Relaxed surfaces of TlHo3Te2 (Immm)

Miller indices refer to the conventional cell with roughly a = 4.2 Å, b = 6.2 Å, c = 13.4 Å. A slab's termination, or an adsorbate's site, needn't be the most stable one. Unless it was free, the lattice is the bulk crystal's, which may come from another functional.

A (103) slab with H added as an adsorbate (1 H, 9 Ho, 6 Te and 3 Tl atoms), relaxed in r2SCAN+rVV10 with the first 12 atoms held:
19
Lattice="6.1081 0 0 -3.0541 9.1659 0 0 0 21.5548" pbc="T T F"
Tl 0 0.111 6.348
Te 0 6.164 6.288
Te 3.054 3.162 6.39
Ho 3.054 0.092 6.53
Ho 0 3.097 6.635
Ho 3.054 6.259 6.632
Ho 0 0.032 9.456
Te 3.054 0.174 9.491
Ho 0 6.243 9.527
Tl 3.054 6.243 9.527
Te 0 3.147 9.564
Ho 3.054 3.288 9.598
Ho 2.937 0.339 12.414
Ho 3.051 6.374 12.41
Ho 0.361 3.246 12.537
Te 5.997 0.223 12.632
Tl 3.397 3.422 12.7
Te 0.015 6.398 12.761
H 2.102 2.062 13.53

A (103) slab with H added as an adsorbate (1 H, 9 Ho, 6 Te and 3 Tl atoms), relaxed in r2SCAN+rVV10 with the first 12 atoms held:
19
Lattice="6.1081 0 0 -3.0541 9.1659 0 0 0 21.5548" pbc="T T F"
Tl 0 0.111 6.348
Te 0 6.164 6.288
Te 3.054 3.162 6.39
Ho 3.054 0.092 6.53
Ho 0 3.097 6.635
Ho 3.054 6.259 6.632
Ho 0 0.032 9.456
Te 3.054 0.174 9.491
Ho 0 6.243 9.527
Tl 3.054 6.243 9.527
Te 0 3.147 9.564
Ho 3.054 3.288 9.598
Ho 3.041 0.118 12.406
Ho 2.996 6.148 12.418
Ho 0.346 3.249 12.53
Te 0.009 0.127 12.642
Te -0.067 6.3 12.75
Tl 3.41 3.022 12.769
H 2.081 4.357 13.435

A (103) slab with H added as an adsorbate (1 H, 9 Ho, 6 Te and 3 Tl atoms), relaxed in r2SCAN+rVV10 with the first 12 atoms held:
19
Lattice="6.1081 0 0 -3.0541 9.1659 0 0 0 21.5548" pbc="T T F"
Tl 0 0.111 6.348
Te 0 6.164 6.288
Te 3.054 3.162 6.39
Ho 3.054 0.092 6.53
Ho 0 3.097 6.635
Ho 3.054 6.259 6.632
Ho 0 0.032 9.456
Te 3.054 0.174 9.491
Ho 0 6.243 9.527
Tl 3.054 6.243 9.527
Te 0 3.147 9.564
Ho 3.054 3.288 9.598
Ho 3.056 0.323 12.426
Ho 3.056 6.386 12.42
Ho 0.005 3.385 12.483
Te 0.002 0.304 12.664
Tl 3.059 3.422 12.749
Te 0.002 6.442 12.765
H 3.051 1.832 13.901

A (103) slab (9 Ho, 6 Te and 3 Tl atoms), relaxed in r2SCAN+rVV10 with the first 12 atoms held:
18
Lattice="6.1081 0 0 -3.0541 9.1659 0 0 0 21.5548" pbc="T T F"
Tl 0 0.111 6.348
Te 0 6.164 6.288
Te 3.054 3.162 6.39
Ho 3.054 0.092 6.53
Ho 0 3.097 6.635
Ho 3.054 6.259 6.632
Ho 0 0.032 9.456
Te 3.054 0.174 9.491
Ho 0 6.243 9.527
Tl 3.054 6.243 9.527
Te 0 3.147 9.564
Ho 3.054 3.288 9.598
Ho 3.057 0.219 12.421
Ho 3.059 6.218 12.422
Ho 0.001 3.223 12.526
Te 0.002 0.15 12.662
Tl 3.056 3.2 12.717
Te 0.004 6.317 12.769
